Relaxed structures: V3Al

In V3Al, a fraction x of the V atoms was replaced by Nb. Every composition used one cell of 8 atoms with 6 of these sites, and the atoms and the lattice relaxed.

V3Al (P4/mmm), relaxed in TM (VASP):
{"group": "P4/mmm", "cell": {"a": 3.069, "c": 5.834}, "sites": [["Al", "1b", 0, 0, 0.5], ["V", "1a", 0, 0, 0], ["V", "2h", 0.5, 0.5, 0.2276]]}

V3Al (P4/mmm), relaxed in HSE03 (our DFT code):
{"group": "P4/mmm", "cell": {"a": 3.061, "c": 5.811}, "sites": [["Al", "1b", 0, 0, 0.5], ["V", "1a", 0, 0, 0], ["V", "2h", 0.5, 0.5, 0.2228]]}

NbV2Al (I4/mmm), relaxed in PBEsol (our DFT code):
{"group": "I4/mmm", "cell": {"a": 4.454, "c": 11.926}, "sites": [["Al", "4c", 0, 0.5, 0], ["Nb", "4e", 0, 0, 0.3664], ["V", "4d", 0, 0.5, 0.25], ["V", "4e", 0, 0, 0.1366]]}

NbV2Al (I4/mmm), relaxed in r2SCAN+rVV10 (our DFT code):
{"group": "I4/mmm", "cell": {"a": 4.48, "c": 11.943}, "sites": [["Al", "4c", 0, 0.5, 0], ["Nb", "4e", 0, 0, 0.3667], ["V", "4d", 0, 0.5, 0.25], ["V", "4e", 0, 0, 0.1359]]}

NbV2Al (I4/mmm), relaxed in TM (VASP):
{"group": "I4/mmm", "cell": {"a": 4.49, "c": 11.906}, "sites": [["Al", "4c", 0, 0.5, 0], ["Nb", "4e", 0, 0, 0.3677], ["V", "4d", 0, 0.5, 0.25], ["V", "4e", 0, 0, 0.1346]]}

NbV2Al (I4/mmm), relaxed in HSE03 (our DFT code):
{"group": "I4/mmm", "cell": {"a": 4.47, "c": 11.993}, "sites": [["Al", "4c", 0, 0.5, 0], ["Nb", "4e", 0, 0, 0.3655], ["V", "4d", 0, 0.5, 0.25], ["V", "4e", 0, 0, 0.1381]]}

NbV2Al (I4/mmm), relaxed in HSE06 (our DFT code):
{"group": "I4/mmm", "cell": {"a": 4.464, "c": 12.01}, "sites": [["Al", "4c", 0, 0.5, 0], ["Nb", "4e", 0, 0, 0.3653], ["V", "4d", 0, 0.5, 0.25], ["V", "4e", 0, 0, 0.1383]]}

Nb3V3Al2 (I4mm), relaxed in PBEsol (our DFT code):
{"group": "I4mm", "cell": {"a": 4.513, "c": 12.058}, "sites": [["Al", "4b", 0, 0.5, 0.2457], ["Nb", "2a", 0, 0, 0.1188], ["Nb", "2a", 0, 0, 0.3848], ["Nb", "2a", 0, 0, 0.8823], ["V", "2a", 0, 0, 0.6136], ["V", "4b", 0, 0.5, 0.0045]]}

Nb3V3Al2 (I4mm), relaxed in LDA (VASP):
{"group": "I4mm", "cell": {"a": 4.473, "c": 11.992}, "sites": [["Al", "4b", 0, 0.5, 0.2456], ["Nb", "2a", 0, 0, 0.1184], ["Nb", "2a", 0, 0, 0.3854], ["Nb", "2a", 0, 0, 0.8826], ["V", "2a", 0, 0, 0.613], ["V", "4b", 0, 0.5, 0.0047]]}

Nb3V3Al2 (I4mm), relaxed in r2SCAN+rVV10 (our DFT code):
{"group": "I4mm", "cell": {"a": 4.541, "c": 12.084}, "sites": [["Al", "4b", 0, 0.5, 0.2456], ["Nb", "2a", 0, 0, 0.1194], ["Nb", "2a", 0, 0, 0.3844], ["Nb", "2a", 0, 0, 0.8816], ["V", "2a", 0, 0, 0.6141], ["V", "4b", 0, 0.5, 0.0046]]}

Nb3V3Al2 (I4mm), relaxed in HSE03 (our DFT code):
{"group": "I4mm", "cell": {"a": 4.529, "c": 12.15}, "sites": [["Al", "4b", 0, 0.5, 0.2456], ["Nb", "2a", 0, 0, 0.1184], ["Nb", "2a", 0, 0, 0.3859], ["Nb", "2a", 0, 0, 0.883], ["V", "2a", 0, 0, 0.611], ["V", "4b", 0, 0.5, 0.0052]]}

Nb3V3Al2 (I4mm), relaxed in HSE06 (our DFT code):
{"group": "I4mm", "cell": {"a": 4.521, "c": 12.181}, "sites": [["Al", "4b", 0, 0.5, 0.2456], ["Nb", "2a", 0, 0, 0.1181], ["Nb", "2a", 0, 0, 0.3862], ["Nb", "2a", 0, 0, 0.8832], ["V", "2a", 0, 0, 0.6105], ["V", "4b", 0, 0.5, 0.0055]]}

Nb5VAl2 (I4/mmm), relaxed in PBEsol (our DFT code):
{"group": "I4/mmm", "cell": {"a": 4.689, "c": 12.003}, "sites": [["Al", "4e", 0, 0, 0.2487], ["Nb", "2b", 0, 0, 0.5], ["Nb", "8g", 0, 0.5, 0.1221], ["V", "2a", 0, 0, 0]]}

Nb5VAl2 (I4/mmm), relaxed in r2SCAN+rVV10 (our DFT code):
{"group": "I4/mmm", "cell": {"a": 4.715, "c": 12.058}, "sites": [["Al", "4e", 0, 0, 0.2489], ["Nb", "2b", 0, 0, 0.5], ["Nb", "8g", 0, 0.5, 0.1224], ["V", "2a", 0, 0, 0]]}

Nb5VAl2 (I4/mmm), relaxed in TM (VASP):
{"group": "I4/mmm", "cell": {"a": 4.709, "c": 12.047}, "sites": [["Al", "4e", 0, 0, 0.249], ["Nb", "2b", 0, 0, 0.5], ["Nb", "8g", 0, 0.5, 0.1229], ["V", "2a", 0, 0, 0]]}

Nb5VAl2 (I4/mmm), relaxed in HSE03 (our DFT code):
{"group": "I4/mmm", "cell": {"a": 4.702, "c": 12.122}, "sites": [["Al", "4e", 0, 0, 0.2493], ["Nb", "2b", 0, 0, 0.5], ["Nb", "8g", 0, 0.5, 0.1208], ["V", "2a", 0, 0, 0]]}

Nb5VAl2 (I4/mmm), relaxed in HSE06 (our DFT code):
{"group": "I4/mmm", "cell": {"a": 4.699, "c": 12.123}, "sites": [["Al", "4e", 0, 0, 0.2494], ["Nb", "2b", 0, 0, 0.5], ["Nb", "8g", 0, 0.5, 0.1206], ["V", "2a", 0, 0, 0]]}

Nb3Al (P4/mmm), relaxed in LDA (VASP):
{"group": "P4/mmm", "cell": {"a": 3.346, "c": 5.968}, "sites": [["Al", "1b", 0, 0, 0.5], ["Nb", "1a", 0, 0, 0], ["Nb", "2h", 0.5, 0.5, 0.2509]]}

Nb3Al (P4/mmm), relaxed in r2SCAN+rVV10 (our DFT code):
{"group": "P4/mmm", "cell": {"a": 3.388, "c": 6.041}, "sites": [["Al", "1b", 0, 0, 0.5], ["Nb", "1a", 0, 0, 0], ["Nb", "2h", 0.5, 0.5, 0.2521]]}

Nb3Al (P4/mmm), relaxed in TM (VASP):
{"group": "P4/mmm", "cell": {"a": 3.381, "c": 6.041}, "sites": [["Al", "1b", 0, 0, 0.5], ["Nb", "1a", 0, 0, 0], ["Nb", "2h", 0.5, 0.5, 0.2527]]}

Nb3Al (P4/mmm), relaxed in HSE03 (our DFT code):
{"group": "P4/mmm", "cell": {"a": 3.387, "c": 6.039}, "sites": [["Al", "1b", 0, 0, 0.5], ["Nb", "1a", 0, 0, 0], ["Nb", "2h", 0.5, 0.5, 0.2502]]}

Nb3Al (P4/mmm), relaxed in HSE06 (our DFT code):
{"group": "P4/mmm", "cell": {"a": 3.385, "c": 6.039}, "sites": [["Al", "1b", 0, 0, 0.5], ["Nb", "1a", 0, 0, 0], ["Nb", "2h", 0.5, 0.5, 0.2496]]}
